Relaxed structures from a DFT study of an adlayer of CH on Mo/N-terminated β-Mo2N(001)

They can include metastable forms and reference structures, such as a clean host or a free molecule. Learned potentials proposed many of the starting structures, and made any amorphous part.

A slab (C10H10Mo72N36), relaxed in rev-vdW-DF2 with the first 72 atoms held:
128
Lattice="12.0037 0 0 -3.0009 9.0027 0 0 0 27.5" pbc="T T F"
Mo 1.511 1.5 6
Mo 7.512 1.5 6
Mo -1.49 4.501 6
Mo 4.511 4.501 6
Mo 1.51 7.502 6
Mo 7.512 7.502 6
N 0.01 0 6.094
N 6.012 0 6.094
N 3.011 3.001 6.094
N 9.013 3.001 6.094
N 0.01 6.002 6.094
N 6.012 6.002 6.094
Mo 4.511 1.5 6.189
Mo 10.513 1.5 6.189
Mo 1.511 4.501 6.189
Mo 7.512 4.501 6.189
Mo -1.49 7.502 6.189
Mo 4.511 7.502 6.189
Mo 3.011 0 7.997
Mo 9.013 0 7.997
Mo 0.01 3.001 7.997
Mo 6.012 3.001 7.997
Mo 3.011 6.002 7.997
Mo 9.013 6.002 7.997
N 1.511 1.5 8.091
N 7.512 1.5 8.091
N -1.49 4.501 8.091
N 4.511 4.501 8.091
N 1.51 7.502 8.091
N 7.512 7.502 8.091
Mo 0.01 0 8.185
Mo 6.012 0 8.185
Mo 3.011 3.001 8.185
Mo 9.013 3.001 8.185
Mo 0.01 6.002 8.185
Mo 6.012 6.002 8.185
Mo 4.511 1.5 9.993
Mo 10.513 1.5 9.993
Mo 1.511 4.501 9.993
Mo 7.512 4.501 9.993
Mo -1.49 7.502 9.993
Mo 4.511 7.502 9.993
N 3.011 0 10.088
N 9.013 0 10.088
N 0.01 3.001 10.088
N 6.012 3.001 10.088
N 3.011 6.002 10.088
N 9.013 6.002 10.088
Mo 1.511 1.5 10.182
Mo 7.512 1.5 10.182
Mo -1.49 4.501 10.182
Mo 4.511 4.501 10.182
Mo 1.51 7.502 10.182
Mo 7.512 7.502 10.182
Mo 0.01 0 11.99
Mo 6.012 0 11.99
Mo 3.011 3.001 11.99
Mo 9.013 3.001 11.99
Mo 0.01 6.002 11.99
Mo 6.012 6.002 11.99
N 4.511 1.5 12.084
N 10.513 1.5 12.084
N 1.511 4.501 12.084
N 7.512 4.501 12.084
N -1.49 7.502 12.084
N 4.511 7.502 12.084
Mo 3.011 0 12.178
Mo 9.013 0 12.178
Mo 0.01 3.001 12.178
Mo 6.012 3.001 12.178
Mo 3.011 6.002 12.178
Mo 9.013 6.002 12.178
Mo 7.521 1.453 14.012
Mo 1.521 7.526 14.037
Mo 7.504 7.47 14.019
N 5.993 0.02 14.064
N 11.99 0.002 14.102
N 2.977 3.01 14.075
N 9.002 2.996 14.084
Mo 4.494 4.54 14.071
N -0.001 6.001 14.055
N 5.99 5.975 14.1
Mo -1.506 7.536 14.149
Mo 1.518 1.465 14.2
Mo 10.515 1.539 14.201
Mo 4.506 1.556 14.245
Mo 1.512 4.521 14.231
Mo 7.504 4.46 14.223
Mo 4.489 7.463 14.167
Mo -1.472 4.496 14.275
Mo 6.191 0.032 16.09
Mo 9.153 6.168 16.057
Mo -0.07 6.291 16.067
N 7.425 7.415 16.106
Mo 5.924 8.845 16.101
Mo -2.886 8.867 16.141
Mo 2.852 0.012 16.156
N 1.871 2.073 16.203
Mo 9.002 2.745 16.22
Mo -0.124 2.918 16.154
Mo 3.514 3.414 16.159
Mo 5.783 5.938 16.171
Mo 3.07 6.233 16.203
N 1.509 7.65 16.174
Mo 6.242 2.972 16.297
C 7.649 4.635 16.377
C 1.543 4.678 16.377
C 4.54 1.495 16.492
N -1.28 4.719 16.536
C 10.452 1.239 16.624
N 7.563 1.333 16.975
C -1.511 7.511 17.129
C 4.532 7.577 17.071
C 1.354 1.276 17.22
H 1.337 4.282 17.404
N 4.142 5.003 17.376
H 7.907 4.997 17.418
H 4.169 1.117 17.503
C 10.437 3.752 17.491
H 10.566 1.03 17.72
C 5.072 4.107 17.759
C 7.624 2.357 17.858
H -1.505 7.546 18.239
H 4.559 7.606 18.182
H 1.59 1.507 18.271
H 10.416 4.043 18.551
H 5.16 3.936 18.849
H 7.635 2.244 18.95

A slab (C12H12Mo72N36), relaxed in rev-vdW-DF2 with the first 72 atoms held:
132
Lattice="12.0037 0 0 -3.0009 9.0027 0 0 0 27.5" pbc="T T F"
Mo 1.511 1.5 6
Mo 7.512 1.5 6
Mo -1.49 4.501 6
Mo 4.511 4.501 6
Mo 1.51 7.502 6
Mo 7.512 7.502 6
N 0.01 0 6.094
N 6.012 0 6.094
N 3.011 3.001 6.094
N 9.013 3.001 6.094
N 0.01 6.002 6.094
N 6.012 6.002 6.094
Mo 4.511 1.5 6.189
Mo 10.513 1.5 6.189
Mo 1.511 4.501 6.189
Mo 7.512 4.501 6.189
Mo -1.49 7.502 6.189
Mo 4.511 7.502 6.189
Mo 3.011 0 7.997
Mo 9.013 0 7.997
Mo 0.01 3.001 7.997
Mo 6.012 3.001 7.997
Mo 3.011 6.002 7.997
Mo 9.013 6.002 7.997
N 1.511 1.5 8.091
N 7.512 1.5 8.091
N -1.49 4.501 8.091
N 4.511 4.501 8.091
N 1.51 7.502 8.091
N 7.512 7.502 8.091
Mo 0.01 0 8.185
Mo 6.012 0 8.185
Mo 3.011 3.001 8.185
Mo 9.013 3.001 8.185
Mo 0.01 6.002 8.185
Mo 6.012 6.002 8.185
Mo 4.511 1.5 9.993
Mo 10.513 1.5 9.993
Mo 1.511 4.501 9.993
Mo 7.512 4.501 9.993
Mo -1.49 7.502 9.993
Mo 4.511 7.502 9.993
N 3.011 0 10.088
N 9.013 0 10.088
N 0.01 3.001 10.088
N 6.012 3.001 10.088
N 3.011 6.002 10.088
N 9.013 6.002 10.088
Mo 1.511 1.5 10.182
Mo 7.512 1.5 10.182
Mo -1.49 4.501 10.182
Mo 4.511 4.501 10.182
Mo 1.51 7.502 10.182
Mo 7.512 7.502 10.182
Mo 0.01 0 11.99
Mo 6.012 0 11.99
Mo 3.011 3.001 11.99
Mo 9.013 3.001 11.99
Mo 0.01 6.002 11.99
Mo 6.012 6.002 11.99
N 4.511 1.5 12.084
N 10.513 1.5 12.084
N 1.511 4.501 12.084
N 7.512 4.501 12.084
N -1.49 7.502 12.084
N 4.511 7.502 12.084
Mo 3.011 0 12.178
Mo 9.013 0 12.178
Mo 0.01 3.001 12.178
Mo 6.012 3.001 12.178
Mo 3.011 6.002 12.178
Mo 9.013 6.002 12.178
Mo 1.534 1.543 14.001
Mo 7.498 1.459 14.023
Mo -1.466 4.49 14.014
Mo 4.533 4.504 14.011
Mo 1.502 7.469 14.047
N 5.979 0.001 14.06
N 3.024 3.009 14.058
N 9.008 3.005 14.06
N 0.011 6.004 14.064
N 6.019 5.99 14.073
Mo 7.515 7.459 14.11
N -2.971 8.996 14.134
Mo 10.546 1.447 14.2
Mo 1.5 4.537 14.205
Mo -1.465 7.489 14.168
Mo 4.473 7.506 14.214
Mo 4.583 1.63 14.271
Mo 7.463 4.439 14.264
Mo 8.803 0.19 15.967
Mo 5.796 0.008 16.124
N 1.824 2.021 16.079
Mo 9.135 2.827 16.063
Mo -0.128 2.982 16.062
Mo 3.368 3.524 16.145
Mo 9.191 6.208 16.128
Mo 2.9 0.007 16.239
N -1.262 4.792 16.234
Mo 5.582 5.699 16.155
Mo 2.891 6.123 16.189
Mo 0.141 6.33 16.229
N 7.068 7.25 16.198
Mo -2.769 8.827 16.153
Mo 6.307 2.658 16.447
C 1.468 4.517 16.373
C 7.64 4.513 16.369
C 10.564 1.265 16.505
C 4.41 1.594 16.462
C 4.446 7.562 16.488
C 1.362 1.333 17.195
C -1.386 7.496 17.197
C 7.935 7.51 17.24
C 10.433 3.938 17.33
N 5.097 4.08 17.291
N 1.307 8.089 17.305
H 1.059 4.188 17.379
H 7.648 4.959 17.392
H 3.969 1.721 17.492
H 4.869 7.828 17.494
N 6.71 1.16 17.642
H 10.65 1.157 17.6
C 8.059 1.397 17.571
C 4.078 4.915 17.701
C 1.525 6.821 17.762
H 1.627 1.702 18.2
H 10.514 4.354 18.344
H 7.592 7.441 18.286
H -1.505 7.571 18.296
H 8.555 1.71 18.51
H 3.946 5.066 18.785
H 1.563 6.607 18.841

A slab (C12H12Mo72N36), relaxed in rev-vdW-DF2 with the first 72 atoms held:
132
Lattice="12.0037 0 0 -3.0009 9.0027 0 0 0 27.5" pbc="T T F"
Mo 1.511 1.5 6
Mo 7.512 1.5 6
Mo -1.49 4.501 6
Mo 4.511 4.501 6
Mo 1.51 7.502 6
Mo 7.512 7.502 6
N 0.01 0 6.094
N 6.012 0 6.094
N 3.011 3.001 6.094
N 9.013 3.001 6.094
N 0.01 6.002 6.094
N 6.012 6.002 6.094
Mo 4.511 1.5 6.189
Mo 10.513 1.5 6.189
Mo 1.511 4.501 6.189
Mo 7.512 4.501 6.189
Mo -1.49 7.502 6.189
Mo 4.511 7.502 6.189
Mo 3.011 0 7.997
Mo 9.013 0 7.997
Mo 0.01 3.001 7.997
Mo 6.012 3.001 7.997
Mo 3.011 6.002 7.997
Mo 9.013 6.002 7.997
N 1.511 1.5 8.091
N 7.512 1.5 8.091
N -1.49 4.501 8.091
N 4.511 4.501 8.091
N 1.51 7.502 8.091
N 7.512 7.502 8.091
Mo 0.01 0 8.185
Mo 6.012 0 8.185
Mo 3.011 3.001 8.185
Mo 9.013 3.001 8.185
Mo 0.01 6.002 8.185
Mo 6.012 6.002 8.185
Mo 4.511 1.5 9.993
Mo 10.513 1.5 9.993
Mo 1.511 4.501 9.993
Mo 7.512 4.501 9.993
Mo -1.49 7.502 9.993
Mo 4.511 7.502 9.993
N 3.011 0 10.088
N 9.013 0 10.088
N 0.01 3.001 10.088
N 6.012 3.001 10.088
N 3.011 6.002 10.088
N 9.013 6.002 10.088
Mo 1.511 1.5 10.182
Mo 7.512 1.5 10.182
Mo -1.49 4.501 10.182
Mo 4.511 4.501 10.182
Mo 1.51 7.502 10.182
Mo 7.512 7.502 10.182
Mo 0.01 0 11.99
Mo 6.012 0 11.99
Mo 3.011 3.001 11.99
Mo 9.013 3.001 11.99
Mo 0.01 6.002 11.99
Mo 6.012 6.002 11.99
N 4.511 1.5 12.084
N 10.513 1.5 12.084
N 1.511 4.501 12.084
N 7.512 4.501 12.084
N -1.49 7.502 12.084
N 4.511 7.502 12.084
Mo 3.011 0 12.178
Mo 9.013 0 12.178
Mo 0.01 3.001 12.178
Mo 6.012 3.001 12.178
Mo 3.011 6.002 12.178
Mo 9.013 6.002 12.178
Mo 1.509 1.498 14.039
N 2.983 3.011 14.037
Mo 4.559 4.492 14.006
Mo 7.5 7.441 14.015
Mo 1.527 7.492 13.959
N 5.987 0.02 14.055
Mo 7.543 1.438 14.125
N 9.026 2.977 14.059
Mo -1.404 4.441 14.099
N 0.036 6.013 14.108
N 6.018 5.96 14.085
N 8.995 8.957 14.117
Mo 10.578 1.499 14.2
Mo 4.529 1.598 14.198
Mo 1.585 4.544 14.215
Mo -1.5 7.445 14.186
Mo 4.438 7.509 14.177
Mo 7.539 4.464 14.318
Mo -0.164 3.19 15.996
Mo 2.791 0.044 16.052
Mo 8.835 0.073 16.147
N 1.764 2.015 16.127
Mo 8.993 3.022 16.1
Mo 3.425 3.42 16.107
Mo 5.606 6.025 16.114
N 7.119 7.48 16.132
Mo -2.818 8.743 16.149
Mo 6.121 0.134 16.164
N 1.467 7.741 16.231
C 10.582 1.415 16.348
Mo 6.081 2.926 16.277
Mo -0.052 6.147 16.252
Mo 2.971 6.211 16.304
C 4.408 1.503 16.386
C 1.491 4.567 16.421
Mo 9.269 6.012 16.363
C 7.524 4.56 16.537
C -1.341 7.582 17.138
C 4.452 7.665 17.07
C 1.402 1.185 17.178
N 4.26 4.971 17.35
C 7.964 7.447 17.258
H 4.097 1.132 17.415
H 10.699 1.254 17.436
H 1.496 4.111 17.447
N 6.847 1.425 17.485
N -1.372 5.121 17.454
H 7.327 5.085 17.503
C 1.455 7.052 17.502
C 8.204 1.449 17.6
C 10.564 3.754 17.568
C 4.789 3.799 17.804
H 1.571 1.503 18.219
H -1.37 7.621 18.242
H 4.518 7.61 18.177
H 7.511 7.439 18.263
H 1.379 7.674 18.405
H 8.653 1.778 18.553
H 10.493 3.32 18.58
H 4.553 3.46 18.828

A slab (C12H12Mo72N36), relaxed in rev-vdW-DF2 with the first 72 atoms held:
132
Lattice="12.0037 0 0 -3.0009 9.0027 0 0 0 27.5" pbc="T T F"
Mo 1.511 1.5 6
Mo 7.512 1.5 6
Mo -1.49 4.501 6
Mo 4.511 4.501 6
Mo 1.51 7.502 6
Mo 7.512 7.502 6
N 0.01 0 6.094
N 6.012 0 6.094
N 3.011 3.001 6.094
N 9.013 3.001 6.094
N 0.01 6.002 6.094
N 6.012 6.002 6.094
Mo 4.511 1.5 6.189
Mo 10.513 1.5 6.189
Mo 1.511 4.501 6.189
Mo 7.512 4.501 6.189
Mo -1.49 7.502 6.189
Mo 4.511 7.502 6.189
Mo 3.011 0 7.997
Mo 9.013 0 7.997
Mo 0.01 3.001 7.997
Mo 6.012 3.001 7.997
Mo 3.011 6.002 7.997
Mo 9.013 6.002 7.997
N 1.511 1.5 8.091
N 7.512 1.5 8.091
N -1.49 4.501 8.091
N 4.511 4.501 8.091
N 1.51 7.502 8.091
N 7.512 7.502 8.091
Mo 0.01 0 8.185
Mo 6.012 0 8.185
Mo 3.011 3.001 8.185
Mo 9.013 3.001 8.185
Mo 0.01 6.002 8.185
Mo 6.012 6.002 8.185
Mo 4.511 1.5 9.993
Mo 10.513 1.5 9.993
Mo 1.511 4.501 9.993
Mo 7.512 4.501 9.993
Mo -1.49 7.502 9.993
Mo 4.511 7.502 9.993
N 3.011 0 10.088
N 9.013 0 10.088
N 0.01 3.001 10.088
N 6.012 3.001 10.088
N 3.011 6.002 10.088
N 9.013 6.002 10.088
Mo 1.511 1.5 10.182
Mo 7.512 1.5 10.182
Mo -1.49 4.501 10.182
Mo 4.511 4.501 10.182
Mo 1.51 7.502 10.182
Mo 7.512 7.502 10.182
Mo 0.01 0 11.99
Mo 6.012 0 11.99
Mo 3.011 3.001 11.99
Mo 9.013 3.001 11.99
Mo 0.01 6.002 11.99
Mo 6.012 6.002 11.99
N 4.511 1.5 12.084
N 10.513 1.5 12.084
N 1.511 4.501 12.084
N 7.512 4.501 12.084
N -1.49 7.502 12.084
N 4.511 7.502 12.084
Mo 3.011 0 12.178
Mo 9.013 0 12.178
Mo 0.01 3.001 12.178
Mo 6.012 3.001 12.178
Mo 3.011 6.002 12.178
Mo 9.013 6.002 12.178
Mo 1.522 7.503 13.937
Mo 1.51 1.487 14.028
Mo 7.479 1.495 14.028
N 2.993 2.994 14.049
Mo 4.526 4.486 13.985
N 6.004 5.946 14.035
N 8.993 2.986 14.071
Mo -1.471 4.454 14.055
N 0.033 6 14.098
Mo 7.449 7.48 14.069
N 8.997 8.95 14.133
N 2.996 8.985 14.086
Mo 10.484 1.426 14.234
Mo 4.539 1.572 14.229
Mo 1.52 4.522 14.183
Mo -1.469 7.437 14.175
Mo 4.486 7.466 14.235
Mo 7.551 4.52 14.29
Mo 8.851 0.097 15.976
Mo -0.241 3.159 15.982
Mo 2.841 0.053 16.087
Mo 6.18 0.278 16.107
N 1.653 1.939 16.136
Mo 9.047 2.808 16.132
Mo 3.304 3.312 16.072
Mo 5.678 5.8 16.101
Mo 6.086 3.025 16.237
Mo 2.924 6.04 16.183
Mo 0.017 6.126 16.236
N 7.024 7.424 16.203
N 1.527 7.752 16.168
Mo -2.763 8.711 16.159
Mo 9.38 5.951 16.324
C 1.416 4.457 16.416
C 7.629 4.602 16.387
C 10.61 1.323 16.455
C 4.481 1.564 16.542
C 4.386 7.547 16.622
C -1.284 7.543 17.133
C 1.428 1.108 17.229
C 8.028 7.353 17.171
N 7.866 1.151 17.333
N 4.084 4.819 17.3
H 1.349 4.002 17.443
H 7.746 5.003 17.424
C 1.551 7.033 17.41
H 4.059 1.116 17.509
H 10.813 1.14 17.527
N -1.301 5.063 17.455
C 10.505 3.704 17.592
H 4.757 7.561 17.676
C 7.351 2.287 17.776
C 5.284 4.374 17.752
H 7.732 7.351 18.236
H -1.311 7.57 18.238
H 1.525 1.5 18.254
H 1.54 7.609 18.345
H 10.591 3.272 18.605
H 7.584 2.618 18.805
H 5.597 4.613 18.786

A slab (C12H12Mo72N36), relaxed in rev-vdW-DF2 with the first 72 atoms held:
132
Lattice="12.0037 0 0 -3.0009 9.0027 0 0 0 27.5" pbc="T T F"
Mo 1.511 1.5 6
Mo 7.512 1.5 6
Mo -1.49 4.501 6
Mo 4.511 4.501 6
Mo 1.51 7.502 6
Mo 7.512 7.502 6
N 0.01 0 6.094
N 6.012 0 6.094
N 3.011 3.001 6.094
N 9.013 3.001 6.094
N 0.01 6.002 6.094
N 6.012 6.002 6.094
Mo 4.511 1.5 6.189
Mo 10.513 1.5 6.189
Mo 1.511 4.501 6.189
Mo 7.512 4.501 6.189
Mo -1.49 7.502 6.189
Mo 4.511 7.502 6.189
Mo 3.011 0 7.997
Mo 9.013 0 7.997
Mo 0.01 3.001 7.997
Mo 6.012 3.001 7.997
Mo 3.011 6.002 7.997
Mo 9.013 6.002 7.997
N 1.511 1.5 8.091
N 7.512 1.5 8.091
N -1.49 4.501 8.091
N 4.511 4.501 8.091
N 1.51 7.502 8.091
N 7.512 7.502 8.091
Mo 0.01 0 8.185
Mo 6.012 0 8.185
Mo 3.011 3.001 8.185
Mo 9.013 3.001 8.185
Mo 0.01 6.002 8.185
Mo 6.012 6.002 8.185
Mo 4.511 1.5 9.993
Mo 10.513 1.5 9.993
Mo 1.511 4.501 9.993
Mo 7.512 4.501 9.993
Mo -1.49 7.502 9.993
Mo 4.511 7.502 9.993
N 3.011 0 10.088
N 9.013 0 10.088
N 0.01 3.001 10.088
N 6.012 3.001 10.088
N 3.011 6.002 10.088
N 9.013 6.002 10.088
Mo 1.511 1.5 10.182
Mo 7.512 1.5 10.182
Mo -1.49 4.501 10.182
Mo 4.511 4.501 10.182
Mo 1.51 7.502 10.182
Mo 7.512 7.502 10.182
Mo 0.01 0 11.99
Mo 6.012 0 11.99
Mo 3.011 3.001 11.99
Mo 9.013 3.001 11.99
Mo 0.01 6.002 11.99
Mo 6.012 6.002 11.99
N 4.511 1.5 12.084
N 10.513 1.5 12.084
N 1.511 4.501 12.084
N 7.512 4.501 12.084
N -1.49 7.502 12.084
N 4.511 7.502 12.084
Mo 3.011 0 12.178
Mo 9.013 0 12.178
Mo 0.01 3.001 12.178
Mo 6.012 3.001 12.178
Mo 3.011 6.002 12.178
Mo 9.013 6.002 12.178
Mo 1.537 1.538 13.997
Mo 7.502 1.458 14.024
Mo -1.466 4.49 13.989
Mo 4.535 4.5 14.008
N 5.984 -0.001 14.059
N 3.023 3.006 14.055
N 9.014 3.01 14.062
N 0.015 6.003 14.072
N 6.019 5.988 14.073
Mo 1.507 7.465 14.059
Mo 7.515 7.462 14.111
N -2.972 8.996 14.133
Mo 10.54 1.449 14.203
Mo 1.495 4.53 14.206
Mo -1.466 7.494 14.17
Mo 4.473 7.499 14.213
Mo 4.577 1.623 14.273
Mo 7.455 4.431 14.262
Mo 8.794 0.192 15.962
Mo 5.793 0.02 16.123
N 1.823 2.017 16.077
Mo 9.133 2.846 16.073
Mo -0.124 2.969 16.074
Mo 3.358 3.529 16.145
Mo 9.163 6.205 16.122
Mo 2.89 0.012 16.244
N -1.304 4.765 16.205
Mo 5.581 5.697 16.156
Mo 2.886 6.124 16.185
Mo 0.103 6.308 16.214
N 7.065 7.247 16.201
Mo -2.775 8.827 16.153
Mo 6.303 2.666 16.442
C 1.459 4.519 16.376
C 7.636 4.511 16.378
C 10.553 1.265 16.5
C 4.406 1.601 16.461
C 4.443 7.561 16.483
C 1.349 1.34 17.198
C -1.394 7.487 17.186
C 7.93 7.515 17.244
C 10.447 3.934 17.341
N 5.092 4.083 17.294
N 1.309 8.116 17.308
H 1.042 4.202 17.383
H 7.636 4.968 17.398
H 3.972 1.74 17.492
H 4.858 7.829 17.492
N 6.713 1.172 17.642
H 10.639 1.15 17.594
C 8.063 1.396 17.569
C 4.068 4.911 17.7
C 1.538 6.837 17.721
H 1.628 1.703 18.201
H 10.509 4.392 18.338
H 7.588 7.445 18.289
H -1.511 7.552 18.287
H 8.564 1.709 18.506
H 3.933 5.065 18.783
H 1.447 6.565 18.784

A slab (C14H14Mo72N36), relaxed in rev-vdW-DF2 with the first 72 atoms held:
136
Lattice="12.0037 0 0 -3.0009 9.0027 0 0 0 27.5" pbc="T T F"
Mo 1.511 1.5 6
Mo 7.512 1.5 6
Mo -1.49 4.501 6
Mo 4.511 4.501 6
Mo 1.51 7.502 6
Mo 7.512 7.502 6
N 0.01 0 6.094
N 6.012 0 6.094
N 3.011 3.001 6.094
N 9.013 3.001 6.094
N 0.01 6.002 6.094
N 6.012 6.002 6.094
Mo 4.511 1.5 6.189
Mo 10.513 1.5 6.189
Mo 1.511 4.501 6.189
Mo 7.512 4.501 6.189
Mo -1.49 7.502 6.189
Mo 4.511 7.502 6.189
Mo 3.011 0 7.997
Mo 9.013 0 7.997
Mo 0.01 3.001 7.997
Mo 6.012 3.001 7.997
Mo 3.011 6.002 7.997
Mo 9.013 6.002 7.997
N 1.511 1.5 8.091
N 7.512 1.5 8.091
N -1.49 4.501 8.091
N 4.511 4.501 8.091
N 1.51 7.502 8.091
N 7.512 7.502 8.091
Mo 0.01 0 8.185
Mo 6.012 0 8.185
Mo 3.011 3.001 8.185
Mo 9.013 3.001 8.185
Mo 0.01 6.002 8.185
Mo 6.012 6.002 8.185
Mo 4.511 1.5 9.993
Mo 10.513 1.5 9.993
Mo 1.511 4.501 9.993
Mo 7.512 4.501 9.993
Mo -1.49 7.502 9.993
Mo 4.511 7.502 9.993
N 3.011 0 10.088
N 9.013 0 10.088
N 0.01 3.001 10.088
N 6.012 3.001 10.088
N 3.011 6.002 10.088
N 9.013 6.002 10.088
Mo 1.511 1.5 10.182
Mo 7.512 1.5 10.182
Mo -1.49 4.501 10.182
Mo 4.511 4.501 10.182
Mo 1.51 7.502 10.182
Mo 7.512 7.502 10.182
Mo 0.01 0 11.99
Mo 6.012 0 11.99
Mo 3.011 3.001 11.99
Mo 9.013 3.001 11.99
Mo 0.01 6.002 11.99
Mo 6.012 6.002 11.99
N 4.511 1.5 12.084
N 10.513 1.5 12.084
N 1.511 4.501 12.084
N 7.512 4.501 12.084
N -1.49 7.502 12.084
N 4.511 7.502 12.084
Mo 3.011 0 12.178
Mo 9.013 0 12.178
Mo 0.01 3.001 12.178
Mo 6.012 3.001 12.178
Mo 3.011 6.002 12.178
Mo 9.013 6.002 12.178
Mo 1.556 1.489 14.024
Mo 7.548 1.463 14.031
N 3.01 2.994 14.015
Mo -1.471 4.486 13.954
Mo 1.417 7.516 14.015
N 3.006 8.995 14.032
N 9.037 3.008 14.074
Mo 4.533 4.514 14.061
N 0.004 5.979 14.056
N 6.006 5.976 14.118
N -2.997 8.995 14.124
Mo 4.486 1.486 14.21
Mo 7.502 4.444 14.216
Mo 1.556 4.516 14.248
Mo 4.455 7.442 14.248
Mo 7.488 7.444 14.167
Mo -1.483 7.49 14.164
Mo 10.463 1.467 14.253
Mo 8.773 0.196 15.906
Mo 5.877 0.002 16.082
N 1.848 1.942 16.115
Mo -0.057 2.946 16.149
Mo 3.407 3.458 16.083
Mo 9.156 6.187 16.113
Mo -2.766 8.814 16.15
Mo -0.103 8.957 16.142
Mo 6.173 2.778 16.159
N -1.319 4.693 16.238
Mo 0.128 6.335 16.213
Mo 2.792 6.258 16.337
N 7.061 7.12 16.267
C 10.586 1.258 16.421
Mo 9.271 2.923 16.355
C 1.548 4.539 16.375
C 7.63 4.485 16.378
Mo 5.543 5.42 16.404
C 4.49 7.589 16.446
C 4.391 1.58 16.478
C 1.27 1.375 17.244
C -1.402 7.487 17.167
C 7.943 7.491 17.247
N 1.443 7.757 17.19
H 1.11 4.112 17.344
H 7.764 4.954 17.394
H 5.022 7.686 17.422
H 10.704 0.871 17.455
H 3.997 1.425 17.52
C 10.653 3.965 17.469
N 8.092 1.342 17.603
C 6.689 1.212 17.654
N 4.293 4.238 17.781
C 5.641 3.862 17.917
C 4.004 5.598 17.98
C 1.264 6.692 17.98
H 1.685 1.623 18.234
C 8.853 2.199 18.265
H 7.68 7.388 18.314
H -1.473 7.576 18.269
H -1.334 4.496 18.427
H 6.26 1.359 18.66
H 6.138 4.098 18.877
H 4.315 6.049 18.939
H 1.525 6.628 19.044
H 8.527 2.611 19.233

A slab (C14H14Mo72N36), relaxed in rev-vdW-DF2 with the first 72 atoms held:
136
Lattice="12.0037 0 0 -3.0009 9.0027 0 0 0 27.5" pbc="T T F"
Mo 1.511 1.5 6
Mo 7.512 1.5 6
Mo -1.49 4.501 6
Mo 4.511 4.501 6
Mo 1.51 7.502 6
Mo 7.512 7.502 6
N 0.01 0 6.094
N 6.012 0 6.094
N 3.011 3.001 6.094
N 9.013 3.001 6.094
N 0.01 6.002 6.094
N 6.012 6.002 6.094
Mo 4.511 1.5 6.189
Mo 10.513 1.5 6.189
Mo 1.511 4.501 6.189
Mo 7.512 4.501 6.189
Mo -1.49 7.502 6.189
Mo 4.511 7.502 6.189
Mo 3.011 0 7.997
Mo 9.013 0 7.997
Mo 0.01 3.001 7.997
Mo 6.012 3.001 7.997
Mo 3.011 6.002 7.997
Mo 9.013 6.002 7.997
N 1.511 1.5 8.091
N 7.512 1.5 8.091
N -1.49 4.501 8.091
N 4.511 4.501 8.091
N 1.51 7.502 8.091
N 7.512 7.502 8.091
Mo 0.01 0 8.185
Mo 6.012 0 8.185
Mo 3.011 3.001 8.185
Mo 9.013 3.001 8.185
Mo 0.01 6.002 8.185
Mo 6.012 6.002 8.185
Mo 4.511 1.5 9.993
Mo 10.513 1.5 9.993
Mo 1.511 4.501 9.993
Mo 7.512 4.501 9.993
Mo -1.49 7.502 9.993
Mo 4.511 7.502 9.993
N 3.011 0 10.088
N 9.013 0 10.088
N 0.01 3.001 10.088
N 6.012 3.001 10.088
N 3.011 6.002 10.088
N 9.013 6.002 10.088
Mo 1.511 1.5 10.182
Mo 7.512 1.5 10.182
Mo -1.49 4.501 10.182
Mo 4.511 4.501 10.182
Mo 1.51 7.502 10.182
Mo 7.512 7.502 10.182
Mo 0.01 0 11.99
Mo 6.012 0 11.99
Mo 3.011 3.001 11.99
Mo 9.013 3.001 11.99
Mo 0.01 6.002 11.99
Mo 6.012 6.002 11.99
N 4.511 1.5 12.084
N 10.513 1.5 12.084
N 1.511 4.501 12.084
N 7.512 4.501 12.084
N -1.49 7.502 12.084
N 4.511 7.502 12.084
Mo 3.011 0 12.178
Mo 9.013 0 12.178
Mo 0.01 3.001 12.178
Mo 6.012 3.001 12.178
Mo 3.011 6.002 12.178
Mo 9.013 6.002 12.178
Mo 1.5 7.547 13.937
Mo 1.507 1.482 14.037
N 3.017 2.974 14.02
Mo -1.464 4.485 14.011
Mo 7.465 7.483 14.043
Mo 7.513 1.491 14.056
N 9.014 2.992 14.061
Mo 4.521 4.489 14.063
N 0.075 6.005 14.106
N 6.011 5.953 14.051
N 9.007 8.948 14.122
N 3.039 8.98 14.053
Mo 4.534 1.536 14.211
Mo 10.526 1.458 14.223
Mo 1.533 4.48 14.187
Mo -1.467 7.424 14.176
Mo 4.512 7.475 14.227
Mo 7.563 4.506 14.294
Mo -0.242 3.184 15.966
Mo 2.839 0.025 16.083
Mo 8.888 0.096 16.143
Mo 6.105 0.261 16.097
N 1.644 1.921 16.13
Mo 9.128 2.82 16.13
Mo 6.039 3.017 16.136
Mo 3.275 3.325 16.118
Mo 5.77 5.894 16.147
Mo 0.036 6.164 16.241
N 7.145 7.452 16.166
N 1.539 7.754 16.174
Mo -2.777 8.632 16.16
C 10.7 1.344 16.371
C 1.429 4.494 16.382
C 7.657 4.484 16.435
Mo 9.438 5.843 16.369
C 4.404 1.563 16.503
C 4.447 7.576 16.518
Mo 2.907 6.045 16.698
C -1.3 7.523 17.142
C 1.419 1.07 17.208
C 8.071 7.235 17.187
H 1.171 3.946 17.341
H 11.053 1.149 17.403
H 4.033 1.22 17.521
H 7.655 4.832 17.489
N -1.208 5.068 17.526
C 1.386 7.199 17.5
C 6.817 1.684 17.563
C 10.634 3.711 17.639
C 5.338 4.423 17.648
H 4.057 7.374 17.6
N 8.249 1.567 17.653
N 3.912 4.39 17.77
C 8.803 0.467 18.201
H 1.488 1.453 18.238
H 7.723 7.324 18.231
H -1.308 7.569 18.246
H 1.259 7.871 18.36
H 6.299 1.36 18.495
C 3.159 5.294 18.476
H 10.532 3.266 18.641
H 5.871 4.548 18.612
H 8.281 0.007 19.061
H 3.19 5.405 19.564
